Relaxed crystal structures

K3BSe3 (P21/m), relaxed in r2SCAN+rVV10:
{"group": "P2_1/m", "cell": {"a": 5.601, "b": 11.11, "c": 6.542, "beta": 93.64}, "sites": [["K", "2e", 0.2407, 0.25, 0.0141], ["K", "4f", 0.2633, 0.5343, 0.6707], ["B", "2e", 0.6502, 0.25, 0.7183], ["Se", "2e", 0.3874, 0.25, 0.5026], ["Se", "4f", 0.2297, 0.597, 0.1639]]}

KAgSe (P63/mmc), relaxed in r2SCAN+rVV10:
{"group": "P6_3/mmc", "cell": {"a": 4.522, "c": 8.952}, "sites": [["K", "2a", 0, 0, 0], ["Ag", "2d", "1/3", "2/3", 0.75], ["Se", "2c", "1/3", "2/3", 0.25]]}

KAgSe (P-6m2), relaxed in r2SCAN+rVV10:
{"group": "P-6m2", "cell": {"a": 4.495, "c": 4.614}, "sites": [["K", "1a", 0, 0, 0], ["Ag", "1d", "1/3", "2/3", 0.5], ["Se", "1f", "2/3", "1/3", 0.5]]}

KTlSe2 (I4/mcm), relaxed in r2SCAN+rVV10:
{"group": "I4/mcm", "cell": {"a": 8.028, "c": 7.074}, "sites": [["K", "4a", 0, 0, 0.25], ["Tl", "4b", 0, 0.5, 0.25], ["Se", "8h", 0.1789, 0.6789, 0]]}

KAuSe (P-6m2), relaxed in r2SCAN+rVV10:
{"group": "P-6m2", "cell": {"a": 4.446, "c": 4.654}, "sites": [["K", "1a", 0, 0, 0], ["Au", "1d", "1/3", "2/3", 0.5], ["Se", "1f", "2/3", "1/3", 0.5]]}

KTlSe2 (I-4m2), relaxed in r2SCAN+rVV10:
{"group": "I-4m2", "cell": {"a": 4.106, "c": 14.216}, "sites": [["K", "2a", 0, 0, 0], ["Tl", "2c", 0, 0.5, 0.25], ["Se", "4e", 0, 0, 0.3703]]}
